Relaxed structures from a DFT study of an O vacancy holding one H in amorphous In-Ga-Zn oxide (In:Ga:Zn = 1:3:6)

They can include metastable forms and reference structures, such as a clean host or a free molecule. Learned potentials proposed many of the starting structures, and made any amorphous part.

A periodic cell (Ga21HIn7O83Zn42, charge +1), relaxed in r2SCAN:
154
Lattice="12.533 0 0 0 12.533 0 0 0 12.533" pbc="T T T"
Zn 12.118 8.616 0.017
Zn 10.721 2.565 0.154
Ga 12.343 5.495 0.199
Ga 5.707 9.836 0.156
O 1.61 5.143 0.345
Zn 8.127 0.62 0.367
Zn 9.767 10.335 0.367
In 8.248 4.476 0.552
Zn 2.723 11.071 0.566
O 6.205 4.959 0.775
O 3.7 7.549 0.846
O 8.146 9.454 0.916
O 11.703 10.403 0.882
O 11.406 4.185 1.072
O 11.318 1.061 1.246
O 8.421 2.488 1.225
O 12.003 7.064 1.224
Zn 4.741 0.925 1.51
Zn 2.66 6.09 1.574
H 2.126 9.771 1.637
O 6.674 0.285 1.689
O 3.066 12.465 1.841
O 5.147 10.062 1.883
O 8.81 5.67 2.216
Zn 10.364 6.72 2.221
Zn 5.428 4.234 2.35
In 3.512 8.875 2.627
Zn 12.371 10.47 2.62
Zn 7.243 1.896 2.677
O 5.084 2.403 2.736
Zn 8.083 8.867 2.713
Zn 12.037 4.076 2.914
O 3.968 5.352 2.926
Zn 6.069 11.442 2.903
Ga 11.42 0.889 3.031
O 9.979 8.467 3.044
Zn 0.265 7.346 3.09
O 2.092 7.04 3.278
O 0.276 12.206 3.273
Ga 2.124 12.376 3.404
O 9.781 0.271 3.631
O 11.566 5.912 3.653
O 1.25 4.071 3.82
O 7.528 10.46 3.843
O 11.341 2.512 3.925
Ga 8.091 5.856 3.915
O 7.311 7.555 3.938
O 6.517 4.905 3.987
O 0.007 9.143 3.951
Ga 2.514 5.325 4.134
Zn 5.312 6.47 4.101
O 5.059 0.104 4.29
O 2.444 1.395 4.328
Ga 4.236 1.807 4.287
O 4.553 8.274 4.273
O 2.606 10.789 4.293
O 7.61 2.107 4.522
Ga 8.983 11.436 4.478
Zn 9.518 2.135 4.636
Ga 10.771 8.855 4.614
Zn 1 2.609 5.068
In 6.439 8.986 5.319
Zn 6.521 3.437 5.372
O 9.257 5.401 5.36
Ga 11.107 5.842 5.422
Zn 1.305 9.787 5.356
O 10.118 10.335 5.452
Zn 6.425 0.033 5.644
O 4.645 3.007 5.603
Zn 3.856 11.454 5.63
O 3.236 5.526 5.789
O 11.154 7.622 5.915
Zn 3.634 7.474 6.034
O 8.298 12.123 6.043
O 5.545 10.714 6.152
O 0.012 1.284 6.309
O 5.596 7.203 6.277
O 11.851 4.632 6.503
O 2.19 8.527 6.518
O 9.484 2.676 6.618
O 1.906 3.271 6.904
Ga 3.665 3.916 6.913
O 7.091 4.506 6.92
O 7.796 9.347 6.916
O 0.247 10.491 6.929
O 3.401 0.208 7.01
Ga 8.925 4.432 6.979
Zn 11.41 2.729 7.076
O 6.354 1.076 7.303
Zn 11.666 8.779 7.338
Ga 9.228 10.703 7.27
Ga 12.193 12.23 7.286
Zn 1.911 1.368 7.405
Ga 6.086 5.95 7.461
In 8.431 0.969 7.636
O 10.425 12.195 7.806
Zn 0.74 4.597 7.877
Zn 6.432 10.601 7.894
Ga 4.7 0.953 8.07
O 4.558 5.149 8.13
Zn 1.668 9.227 8.153
O 10.048 9.307 8.287
Zn 8.345 8.299 8.436
O 4.095 2.626 8.469
O 8 11.522 8.65
O 0.737 0.427 8.714
O 9.402 5.089 8.666
O 11.985 3.379 8.846
O 7.034 6.767 8.875
O 12.521 8.341 9.026
O 5.194 9.656 8.969
O 1.571 5.813 9.133
O 9.245 1.706 9.328
Zn 3.426 6.014 9.487
O 2.338 10.263 9.537
Zn 5.092 3.713 9.667
O 4.681 12.421 9.66
Ga 7.981 5.439 9.812
Zn 10.379 0.2 9.918
Zn 0.25 2.016 9.919
Ga 4.057 10.651 9.936
O 6.998 3.886 9.951
Zn 10.764 4.339 9.995
Zn 5.947 8.263 10.021
Zn 11.012 9.46 9.974
Zn 1.005 11.506 9.995
Ga 0.47 6.924 10.114
O 7.869 9.046 10.167
O 11.65 11.224 10.417
Ga 8.186 2.566 10.505
O 4.196 7.408 10.506
Zn 8.029 11.002 10.539
O 1.772 2.511 10.927
O 4.145 4.761 11.027
O 11.818 5.74 10.96
O 11.426 1.405 11.149
Ga 5.65 0.31 11.205
O 7.148 1.316 11.287
O 9.462 3.592 11.42
Zn 2.433 4.104 11.53
O 8.273 6.03 11.526
O 1.09 7.952 11.536
O 6.391 11.198 11.644
Zn 2.929 8.386 11.671
O 10.366 8.752 11.666
Zn 2.575 1.079 11.752
O 3.928 10.146 11.807
In 8.376 8.036 11.92
O 9.29 11.921 11.862
O 1.482 12.034 11.903
O 6.205 8.13 12.11
O 4.386 1.138 12.188
In 5.079 6.316 12.235
In 11.924 12.262 12.327

A periodic cell (Ga21HIn7O83Zn42, charge +1), relaxed in HSE06:
154
Lattice="12.533 0 0 0 12.533 0 0 0 12.533" pbc="T T T"
Zn 12.107 8.606 0.023
Ga 5.684 9.83 0.135
Zn 10.714 2.565 0.164
Ga 12.343 5.492 0.199
O 1.606 5.142 0.337
Zn 9.778 10.338 0.328
Zn 8.103 0.621 0.353
In 8.235 4.482 0.547
Zn 2.748 11.09 0.574
O 6.199 4.965 0.754
O 3.708 7.521 0.828
O 8.185 9.424 0.91
O 11.708 10.407 0.881
O 11.423 4.176 1.072
O 11.275 1.032 1.246
O 8.402 2.5 1.208
O 12.005 7.053 1.227
Zn 4.74 0.94 1.516
Zn 2.658 6.074 1.572
O 6.668 0.28 1.69
H 2.155 9.749 1.678
O 5.148 10.05 1.866
O 3.075 12.465 1.863
O 8.809 5.659 2.211
Zn 10.374 6.695 2.235
Zn 5.426 4.248 2.34
In 3.544 8.825 2.59
Zn 12.376 10.48 2.623
Zn 7.243 1.893 2.671
O 5.09 2.415 2.735
Zn 8.101 8.866 2.715
Zn 12.043 4.066 2.923
O 3.968 5.354 2.924
Zn 6.072 11.428 2.898
Ga 11.41 0.886 3.028
Zn 0.264 7.349 3.098
O 9.978 8.43 3.07
O 0.282 12.225 3.242
O 2.09 7.026 3.266
Ga 2.124 12.391 3.417
O 9.793 0.254 3.655
O 11.578 5.904 3.666
O 1.262 4.07 3.819
O 7.535 10.456 3.84
O 11.336 2.502 3.917
Ga 8.095 5.858 3.909
O 7.31 7.552 3.941
O 6.526 4.908 3.974
O 12.53 9.147 3.951
Ga 2.519 5.324 4.128
Zn 5.317 6.462 4.12
O 5.073 0.114 4.291
O 2.46 1.413 4.324
Ga 4.25 1.811 4.284
O 4.552 8.27 4.257
O 2.578 10.838 4.34
O 7.618 2.113 4.512
Ga 8.983 11.426 4.49
Ga 10.772 8.846 4.623
Zn 9.522 2.118 4.652
Zn 1.025 2.616 5.078
In 6.443 8.977 5.313
Zn 6.528 3.444 5.357
O 9.258 5.402 5.359
Ga 11.106 5.839 5.428
Zn 1.296 9.8 5.365
O 10.11 10.32 5.455
O 4.656 3.007 5.601
Zn 3.865 11.471 5.637
Zn 6.43 0.034 5.653
O 3.247 5.526 5.774
O 11.161 7.615 5.918
Zn 3.62 7.481 6.017
O 8.304 12.121 6.048
O 5.553 10.703 6.13
O 0.017 1.285 6.324
O 5.591 7.207 6.267
O 11.852 4.635 6.506
O 2.192 8.543 6.522
O 9.479 2.675 6.633
O 1.92 3.275 6.912
Ga 3.677 3.913 6.908
O 7.093 4.523 6.904
O 7.795 9.339 6.905
O 0.231 10.497 6.942
O 3.413 0.222 7.021
Ga 8.921 4.431 6.976
Zn 11.409 2.735 7.085
O 6.367 1.056 7.322
Zn 11.655 8.776 7.343
Ga 9.228 10.7 7.274
Ga 12.183 12.236 7.303
Zn 1.908 1.362 7.409
Ga 6.085 5.956 7.45
In 8.438 0.951 7.648
O 10.418 12.191 7.814
Zn 0.742 4.593 7.884
Zn 6.433 10.591 7.873
Ga 4.71 0.963 8.075
O 4.559 5.157 8.116
Zn 1.65 9.243 8.153
O 10.044 9.308 8.289
Zn 8.345 8.3 8.429
O 4.117 2.635 8.464
O 7.999 11.508 8.641
O 0.73 0.432 8.722
O 9.394 5.095 8.66
O 11.981 3.386 8.855
O 7.032 6.762 8.864
O 12.521 8.338 9.025
O 5.201 9.676 8.98
O 1.569 5.821 9.14
O 9.223 1.687 9.342
Zn 3.429 6.014 9.476
O 2.341 10.29 9.521
Zn 5.098 3.73 9.664
O 4.676 12.432 9.666
Ga 7.978 5.443 9.808
Zn 0.236 2.017 9.929
O 7.004 3.892 9.942
Ga 4.053 10.664 9.931
Zn 10.349 0.189 9.974
Zn 10.757 4.358 9.992
Zn 5.945 8.263 10.01
Zn 11.023 9.465 9.97
Zn 1.004 11.517 10.008
Ga 0.468 6.928 10.118
O 7.865 9.03 10.165
O 11.654 11.225 10.446
Ga 8.179 2.571 10.507
O 4.202 7.405 10.499
Zn 7.992 10.985 10.527
O 1.767 2.52 10.926
O 4.145 4.771 11.022
O 11.821 5.746 10.965
Ga 5.64 0.316 11.208
O 11.428 1.398 11.171
O 7.124 1.334 11.285
O 9.449 3.598 11.419
Zn 2.434 4.112 11.523
O 8.268 6.036 11.52
O 1.086 7.961 11.53
O 6.369 11.2 11.643
Zn 2.93 8.374 11.662
O 10.366 8.743 11.651
Zn 2.568 1.097 11.755
O 3.915 10.142 11.799
O 9.258 11.914 11.829
In 8.377 8.036 11.91
O 1.489 12.044 11.919
O 6.204 8.132 12.104
O 4.376 1.124 12.196
In 5.088 6.32 12.216
In 11.952 12.267 12.342

A periodic cell (Ga21HIn7O83Zn42, net moment 1 μB), relaxed in r2SCAN:
154
Lattice="12.533 0 0 0 12.533 0 0 0 12.533" pbc="T T T"
Zn 12.309 8.644 0.052
Zn 10.834 2.546 0.163
Ga 12.374 5.5 0.22
Ga 5.691 9.811 0.192
Zn 8.146 0.636 0.411
O 1.623 5.065 0.402
Zn 9.81 10.47 0.533
Zn 2.417 11.024 0.52
In 8.32 4.446 0.599
O 0.342 10.407 0.728
O 6.274 4.917 0.798
O 3.793 7.444 0.868
O 8.206 9.475 0.974
O 11.418 4.189 1.09
O 12.042 7.066 1.236
O 11.418 1.04 1.261
O 8.404 2.457 1.293
Zn 4.641 0.819 1.556
Zn 2.702 6.037 1.603
O 6.639 0.248 1.683
H 2.272 9.584 1.761
O 3.013 12.31 1.861
O 5.294 9.949 1.96
Zn 10.416 6.693 2.245
Zn 5.456 4.17 2.344
O 8.859 5.64 2.256
Zn 12.216 10.473 2.52
In 3.594 8.838 2.645
Zn 7.178 1.85 2.704
O 5.056 2.344 2.738
Zn 8.072 8.848 2.751
Zn 12.05 4.049 2.945
Zn 6.118 11.41 2.933
O 4.005 5.276 2.958
Ga 11.409 0.859 3.057
Zn 0.309 7.354 3.107
O 9.929 8.355 3.148
O 2.105 6.926 3.317
O 0.224 12.152 3.357
Ga 2.08 12.298 3.435
O 9.752 0.273 3.647
O 11.617 5.89 3.677
O 1.272 3.991 3.841
O 11.289 2.502 3.917
Ga 8.122 5.844 3.941
O 12.518 9.149 3.909
O 7.553 10.427 3.903
O 6.557 4.864 3.995
O 7.28 7.514 3.962
Zn 5.334 6.426 4.08
Ga 2.533 5.25 4.16
O 5.091 0.07 4.321
O 2.458 1.329 4.339
Ga 4.243 1.759 4.311
O 4.563 8.212 4.314
O 2.607 10.788 4.398
Ga 9.016 11.409 4.507
O 7.565 2.041 4.561
Zn 9.481 2.11 4.638
Ga 10.798 8.838 4.645
Zn 1.031 2.544 5.082
Zn 1.28 9.748 5.345
Zn 6.53 3.429 5.396
O 9.286 5.404 5.396
Ga 11.143 5.836 5.442
In 6.453 8.955 5.367
O 10.149 10.316 5.493
O 4.665 2.958 5.626
Zn 6.468 0.054 5.663
Zn 3.888 11.439 5.673
O 3.273 5.471 5.81
Zn 3.631 7.429 6.039
O 11.206 7.612 5.954
O 8.326 12.101 6.073
O 5.574 10.692 6.19
O 0.006 1.273 6.286
O 5.595 7.225 6.367
O 11.886 4.618 6.514
O 2.152 8.458 6.512
O 9.48 2.667 6.631
O 1.948 3.233 6.927
Ga 3.708 3.884 6.947
O 7.107 4.51 6.939
O 0.264 10.473 6.948
Ga 8.941 4.426 7.008
O 7.833 9.322 6.959
O 3.444 0.191 7.06
Zn 11.418 2.721 7.059
Ga 9.266 10.681 7.307
Ga 12.197 12.217 7.267
O 6.397 1.008 7.379
Zn 1.948 1.344 7.418
Zn 11.703 8.762 7.389
Ga 6.113 5.954 7.511
In 8.487 0.932 7.679
O 10.443 12.183 7.817
Zn 0.775 4.549 7.893
Zn 6.466 10.606 7.918
Ga 4.737 0.923 8.132
Zn 1.713 9.203 8.148
O 4.591 5.134 8.164
O 10.096 9.299 8.348
O 4.179 2.618 8.487
Zn 8.395 8.289 8.481
O 0.744 0.423 8.674
O 9.429 5.074 8.698
O 8.042 11.496 8.693
O 11.985 3.354 8.839
O 7.083 6.762 8.92
O 1.616 5.784 9.123
O 0.017 8.334 9.086
O 5.271 9.703 9.074
O 9.298 1.7 9.367
Zn 3.464 6.012 9.515
O 2.375 10.236 9.529
Zn 5.13 3.715 9.708
O 4.617 12.453 9.77
Zn 0.281 1.994 9.904
Ga 8.036 5.453 9.874
Zn 1.044 11.507 9.934
Zn 10.384 0.194 10.037
O 7.042 3.903 10.012
Zn 10.793 4.307 10.014
Ga 4.07 10.641 10.027
Ga 0.512 6.881 10.112
Zn 6.027 8.273 10.075
Zn 11.048 9.474 10.053
O 7.977 9.023 10.232
O 11.695 11.247 10.443
Ga 8.22 2.559 10.533
O 4.281 7.391 10.513
O 1.913 2.609 10.649
Zn 8.04 10.983 10.585
O 11.852 5.705 10.971
O 4.182 4.754 11.063
O 11.521 1.399 11.193
Ga 5.677 0.309 11.285
O 7.197 1.281 11.282
Zn 2.769 1.191 11.465
O 9.503 3.558 11.466
Zn 2.424 4.138 11.517
O 8.378 6.051 11.58
O 1.197 7.798 11.556
Zn 3.006 8.312 11.722
O 6.37 11.166 11.659
O 1.626 12.231 11.699
O 10.491 8.906 11.849
O 3.892 10.113 11.885
O 9.287 11.936 11.869
In 8.488 8.066 12.008
O 6.276 8.124 12.141
O 4.46 1.235 12.24
In 5.171 6.283 12.247
In 12.099 12.233 12.358

A periodic cell (Ga21HIn7O83Zn42, net moment 1 μB), relaxed in HSE06:
154
Lattice="12.533 0 0 0 12.533 0 0 0 12.533" pbc="T T T"
Zn 12.303 8.647 0.061
Zn 10.837 2.55 0.172
Ga 12.381 5.503 0.221
Ga 5.671 9.807 0.172
Zn 8.12 0.641 0.399
O 1.627 5.075 0.394
Zn 9.805 10.461 0.506
Zn 2.424 11.039 0.523
In 8.301 4.45 0.591
O 0.371 10.407 0.735
O 6.265 4.927 0.777
O 3.796 7.43 0.859
O 8.225 9.439 0.967
O 11.445 4.185 1.09
O 12.045 7.06 1.24
O 11.393 1.019 1.26
O 8.38 2.471 1.276
Zn 4.641 0.836 1.555
Zn 2.701 6.03 1.611
O 6.631 0.244 1.684
H 2.261 9.557 1.837
O 5.295 9.943 1.94
O 3.025 12.306 1.873
O 8.856 5.628 2.246
Zn 5.454 4.186 2.336
Zn 10.426 6.667 2.255
Zn 12.245 10.482 2.53
In 3.627 8.806 2.616
Zn 7.177 1.847 2.699
O 5.065 2.356 2.737
Zn 8.091 8.845 2.755
Zn 6.122 11.397 2.926
Zn 12.057 4.038 2.954
O 4.005 5.277 2.963
Ga 11.403 0.853 3.054
Zn 0.309 7.354 3.114
O 9.927 8.314 3.171
O 2.098 6.903 3.317
O 0.237 12.173 3.341
Ga 2.089 12.312 3.442
O 9.762 0.254 3.662
O 11.626 5.88 3.688
O 1.282 3.983 3.844
O 11.282 2.491 3.908
Ga 8.127 5.847 3.932
O 12.511 9.147 3.916
O 7.559 10.422 3.898
O 6.57 4.865 3.982
O 7.282 7.511 3.966
Zn 5.339 6.415 4.109
Ga 2.535 5.243 4.158
O 5.105 0.079 4.321
O 2.48 1.345 4.329
Ga 4.262 1.764 4.309
O 4.566 8.209 4.299
O 2.584 10.832 4.439
Ga 9.016 11.398 4.514
O 7.572 2.043 4.553
Ga 10.798 8.827 4.648
Zn 9.486 2.092 4.653
Zn 1.06 2.542 5.092
Zn 6.54 3.435 5.383
O 9.287 5.401 5.392
Ga 11.141 5.833 5.446
In 6.456 8.945 5.361
Zn 1.276 9.758 5.353
O 10.138 10.297 5.491
O 4.677 2.959 5.625
Zn 6.473 0.053 5.671
Zn 3.897 11.454 5.681
O 3.281 5.468 5.801
Zn 3.618 7.433 6.021
O 11.209 7.605 5.954
O 8.33 12.097 6.074
O 5.579 10.677 6.171
O 0.015 1.275 6.298
O 5.595 7.214 6.344
O 11.882 4.622 6.521
O 2.161 8.476 6.52
O 9.479 2.663 6.646
O 1.961 3.235 6.937
Ga 3.719 3.88 6.943
O 7.113 4.52 6.927
O 7.829 9.314 6.948
Ga 8.941 4.423 7.004
O 0.25 10.477 6.958
O 3.458 0.206 7.07
Zn 11.42 2.726 7.066
Ga 9.265 10.675 7.305
Ga 12.189 12.222 7.277
O 6.41 0.987 7.396
Zn 1.947 1.339 7.426
Zn 11.69 8.759 7.391
Ga 6.114 5.954 7.499
In 8.498 0.911 7.689
O 10.436 12.177 7.804
Zn 0.776 4.546 7.9
Zn 6.465 10.596 7.899
Ga 4.748 0.933 8.136
O 4.595 5.139 8.151
Zn 1.692 9.22 8.151
O 10.09 9.3 8.348
O 4.201 2.626 8.484
Zn 8.392 8.29 8.473
O 0.734 0.428 8.678
O 9.421 5.079 8.691
O 8.043 11.481 8.682
O 11.982 3.361 8.849
O 7.079 6.757 8.908
O 1.612 5.796 9.128
O 0.014 8.332 9.083
O 5.273 9.721 9.083
O 9.279 1.679 9.379
Zn 3.467 6.012 9.501
O 2.377 10.266 9.514
Zn 5.137 3.73 9.706
O 4.618 12.461 9.771
Zn 0.272 1.998 9.915
Ga 8.033 5.456 9.867
Zn 1.039 11.522 9.946
O 7.05 3.906 10.001
Zn 10.788 4.327 10.012
Zn 11.054 9.481 10.049
Ga 4.064 10.652 10.023
Zn 10.358 0.191 10.104
Ga 0.509 6.887 10.115
Zn 6.018 8.273 10.063
O 7.969 9.011 10.227
Ga 8.215 2.563 10.532
O 4.277 7.39 10.507
O 11.694 11.251 10.472
Zn 8.005 10.97 10.573
O 1.903 2.619 10.661
O 11.857 5.712 10.975
O 4.185 4.769 11.057
O 11.526 1.397 11.214
Ga 5.667 0.317 11.283
O 7.175 1.299 11.278
Zn 2.761 1.208 11.476
O 9.49 3.565 11.467
Zn 2.432 4.148 11.514
O 1.189 7.811 11.548
O 8.373 6.057 11.569
Zn 3.003 8.304 11.716
O 6.346 11.172 11.658
O 1.623 12.248 11.707
O 10.488 8.891 11.833
O 9.253 11.928 11.849
O 3.878 10.111 11.879
In 8.484 8.064 11.99
O 6.267 8.127 12.128
O 4.454 1.238 12.24
In 5.169 6.293 12.233
In 12.122 12.237 12.374

A periodic cell (Ga21HIn7O83Zn42, charge -1), relaxed in r2SCAN:
154
Lattice="12.533 0 0 0 12.533 0 0 0 12.533" pbc="T T T"
Zn 10.876 2.563 0.125
Zn 12.306 8.675 0.067
Ga 12.402 5.527 0.202
Ga 5.672 9.811 0.193
O 1.647 5.086 0.412
Zn 8.193 0.616 0.45
Zn 2.325 11.046 0.481
In 8.301 4.44 0.589
O 0.409 10.412 0.689
O 6.257 4.91 0.793
O 3.821 7.467 0.88
O 8.222 9.409 1.042
Zn 9.826 10.499 0.964
O 11.456 4.201 1.066
O 11.439 1.082 1.239
O 12.036 7.068 1.24
O 8.37 2.458 1.288
Zn 4.644 0.794 1.552
Zn 2.71 6.085 1.614
O 6.641 0.248 1.694
H 2.215 9.527 1.784
O 3.015 12.284 1.834
O 5.29 9.959 1.965
O 8.853 5.599 2.249
Zn 10.448 6.598 2.245
Zn 5.468 4.16 2.353
Zn 11.855 10.527 2.4
Zn 7.169 1.854 2.714
O 5.037 2.336 2.734
In 3.562 8.927 2.689
Zn 8.057 8.8 2.805
Zn 12.1 4.027 2.919
Zn 6.143 11.399 2.933
Ga 11.409 0.856 3.03
O 4.015 5.284 2.951
Zn 0.308 7.381 3.098
O 2.09 6.904 3.34
O 0.194 12.117 3.316
O 9.734 7.987 3.43
Ga 2.038 12.257 3.386
O 9.745 0.325 3.676
O 11.681 5.843 3.676
O 1.326 3.941 3.817
O 12.435 9.167 3.825
O 11.315 2.504 3.901
Ga 8.145 5.907 3.938
O 7.561 10.419 3.922
O 6.58 4.882 3.975
Zn 5.328 6.467 3.967
O 7.143 7.498 3.971
Ga 2.54 5.238 4.159
O 5.093 0.056 4.32
O 2.454 1.272 4.326
Ga 4.231 1.737 4.306
O 4.528 8.231 4.333
O 2.61 10.762 4.368
Ga 9.042 11.411 4.486
O 7.564 2.062 4.567
Zn 9.491 2.135 4.63
Ga 10.778 8.807 4.642
Zn 1.036 2.506 5.052
Zn 1.219 9.726 5.252
Zn 6.521 3.467 5.367
O 9.297 5.433 5.401
Ga 11.163 5.841 5.427
In 6.411 8.967 5.408
O 10.143 10.3 5.487
O 4.661 2.95 5.612
Zn 6.465 0.022 5.664
Zn 3.865 11.44 5.663
O 3.274 5.467 5.813
Zn 3.607 7.43 6.029
O 11.291 7.606 5.952
O 8.333 12.091 6.067
O 5.558 10.713 6.231
O 0.008 1.288 6.268
O 11.884 4.625 6.524
O 5.543 7.314 6.478
O 2.119 8.474 6.462
O 9.482 2.688 6.62
O 1.955 3.237 6.926
Ga 3.716 3.884 6.941
O 7.102 4.548 6.924
O 0.279 10.486 6.901
Ga 8.939 4.448 6.998
O 7.821 9.338 6.976
O 3.433 0.192 7.061
Zn 11.423 2.733 7.057
Ga 12.227 12.222 7.22
Ga 9.269 10.682 7.298
O 6.39 0.98 7.38
Zn 1.951 1.362 7.434
Zn 11.731 8.761 7.386
Ga 6.106 5.983 7.522
In 8.475 0.944 7.653
O 10.468 12.206 7.771
Zn 0.784 4.556 7.89
Zn 6.492 10.635 7.964
Ga 4.732 0.911 8.135
Zn 1.73 9.26 8.092
O 4.599 5.126 8.168
O 10.11 9.298 8.32
O 4.191 2.612 8.481
Zn 8.398 8.305 8.497
O 0.729 0.433 8.662
O 9.427 5.071 8.701
O 8.093 11.509 8.729
O 12.008 3.344 8.844
O 7.094 6.764 8.938
O 1.629 5.8 9.11
O 0.049 8.359 9.079
O 5.274 9.711 9.082
O 9.311 1.725 9.322
Zn 3.476 6.027 9.514
O 2.374 10.278 9.493
Zn 5.138 3.715 9.704
Zn 10.508 0.238 9.829
O 4.641 12.449 9.773
Zn 0.317 2.006 9.942
Ga 8.038 5.446 9.888
Zn 1.026 11.522 9.948
O 7.055 3.88 10.021
Zn 10.806 4.314 9.999
Ga 4.065 10.643 10.029
Ga 0.529 6.903 10.103
Zn 6.047 8.297 10.091
Zn 11.027 9.445 10.056
O 7.999 9.054 10.241
O 11.661 11.241 10.385
Ga 8.246 2.537 10.534
O 4.284 7.409 10.516
O 1.95 2.623 10.667
Zn 8.156 11.013 10.674
O 11.881 5.699 10.95
O 4.203 4.768 11.056
O 11.495 1.376 11.152
Ga 5.71 0.293 11.29
O 7.266 1.215 11.27
Zn 2.77 1.18 11.506
O 9.514 3.56 11.461
Zn 2.453 4.155 11.534
O 8.357 6.06 11.589
O 1.202 7.781 11.573
Zn 3.005 8.315 11.748
O 6.395 11.152 11.672
O 1.546 12.293 11.68
O 10.527 8.812 11.803
O 3.874 10.13 11.883
In 8.538 8.096 12.012
O 6.292 8.14 12.135
O 9.342 11.842 12.073
O 4.489 1.236 12.231
In 5.184 6.305 12.248
In 11.934 12.157 12.348

A periodic cell (Ga21HIn7O83Zn42, charge -1), relaxed in HSE06:
154
Lattice="12.533 0 0 0 12.533 0 0 0 12.533" pbc="T T T"
Zn 12.317 8.695 0.07
Zn 10.874 2.575 0.177
Ga 12.401 5.539 0.209
Ga 5.667 9.804 0.174
Zn 8.125 0.625 0.401
O 1.641 5.091 0.398
Zn 2.417 11.061 0.484
In 8.293 4.444 0.581
O 0.523 10.4 0.707
O 6.256 4.913 0.769
Zn 9.88 10.501 0.774
O 3.818 7.438 0.867
O 8.254 9.428 0.993
O 11.459 4.223 1.086
O 12.041 7.078 1.239
O 11.492 1.099 1.284
O 8.376 2.463 1.265
Zn 4.637 0.83 1.552
Zn 2.707 6.06 1.622
O 6.63 0.25 1.688
H 2.204 9.485 1.885
O 5.297 9.953 1.942
O 3.042 12.279 1.868
O 8.853 5.593 2.236
Zn 5.465 4.18 2.345
Zn 10.459 6.58 2.251
Zn 11.905 10.53 2.376
In 3.608 8.873 2.647
Zn 7.186 1.85 2.701
O 5.052 2.352 2.737
Zn 8.089 8.825 2.767
Zn 12.098 4.019 2.943
Zn 6.136 11.399 2.928
O 4.016 5.28 2.963
Ga 11.42 0.848 3.066
Zn 0.312 7.389 3.1
O 2.079 6.87 3.337
O 0.211 12.121 3.32
O 9.765 8.018 3.379
Ga 2.052 12.262 3.409
O 9.762 0.301 3.689
O 11.681 5.846 3.689
O 1.326 3.932 3.826
O 12.433 9.172 3.831
O 11.314 2.494 3.928
Ga 8.147 5.903 3.922
O 7.174 7.504 3.944
O 7.567 10.42 3.895
O 6.591 4.882 3.968
Zn 5.34 6.446 4.026
Ga 2.538 5.225 4.161
O 5.114 0.074 4.325
O 2.471 1.291 4.319
Ga 4.245 1.746 4.304
O 4.539 8.223 4.31
O 2.591 10.805 4.425
Ga 9.031 11.404 4.495
O 7.577 2.068 4.55
Ga 10.78 8.797 4.633
Zn 9.496 2.107 4.662
Zn 1.052 2.499 5.07
Zn 1.212 9.747 5.269
Zn 6.532 3.462 5.359
O 9.295 5.423 5.393
Ga 11.158 5.837 5.434
In 6.43 8.95 5.372
O 10.122 10.274 5.472
O 4.672 2.953 5.614
Zn 6.474 0.053 5.679
Zn 3.884 11.453 5.673
O 3.27 5.461 5.809
Zn 3.594 7.435 6.005
O 11.272 7.602 5.95
O 8.323 12.088 6.059
O 5.57 10.685 6.187
O 0.015 1.278 6.297
O 5.559 7.265 6.398
O 11.879 4.629 6.534
O 2.128 8.49 6.471
O 9.478 2.672 6.657
O 1.964 3.229 6.941
Ga 3.719 3.877 6.939
O 7.11 4.545 6.912
O 7.825 9.306 6.946
O 0.255 10.485 6.928
Ga 8.939 4.437 6.996
O 3.463 0.211 7.066
Zn 11.424 2.733 7.065
Ga 9.269 10.659 7.285
Ga 12.186 12.221 7.267
O 6.429 0.979 7.409
Zn 1.948 1.338 7.434
Zn 11.707 8.755 7.388
Ga 6.106 5.973 7.497
In 8.526 0.884 7.693
O 10.428 12.165 7.742
Zn 0.782 4.54 7.906
Zn 6.475 10.597 7.912
Ga 4.76 0.93 8.132
Zn 1.699 9.278 8.094
O 4.598 5.135 8.152
O 10.098 9.289 8.336
O 4.214 2.623 8.48
Zn 8.396 8.291 8.476
O 0.726 0.427 8.672
O 9.42 5.082 8.691
O 8.059 11.463 8.694
O 11.985 3.352 8.855
O 7.082 6.757 8.911
O 1.619 5.802 9.124
O 0.038 8.357 9.078
O 5.274 9.72 9.087
O 9.29 1.65 9.397
Zn 3.474 6.024 9.499
O 2.373 10.296 9.486
Zn 5.144 3.736 9.702
O 4.626 12.46 9.767
Zn 0.26 1.98 9.93
Ga 8.036 5.462 9.873
O 7.059 3.904 9.997
Zn 10.796 4.336 10.008
Ga 4.059 10.653 10.017
Zn 1.022 11.532 9.963
Ga 0.518 6.909 10.105
Zn 6.03 8.281 10.076
Zn 11.047 9.485 10.055
Zn 10.32 0.183 10.219
O 7.975 9.007 10.228
Ga 8.224 2.56 10.531
O 4.284 7.397 10.512
O 11.683 11.259 10.484
O 1.902 2.651 10.632
Zn 8.038 10.956 10.608
O 11.874 5.715 10.96
O 4.193 4.775 11.052
O 11.533 1.388 11.246
Ga 5.673 0.313 11.281
O 7.18 1.298 11.278
Zn 2.77 1.246 11.454
O 9.497 3.57 11.461
Zn 2.428 4.173 11.502
O 8.363 6.069 11.574
O 1.195 7.793 11.56
Zn 3.003 8.299 11.738
O 6.349 11.17 11.664
O 1.617 12.307 11.682
O 10.518 8.852 11.809
O 3.877 10.112 11.87
O 9.254 11.893 11.902
In 8.535 8.09 11.999
O 6.284 8.134 12.133
O 4.459 1.241 12.234
In 5.18 6.302 12.237
In 12.12 12.204 12.434
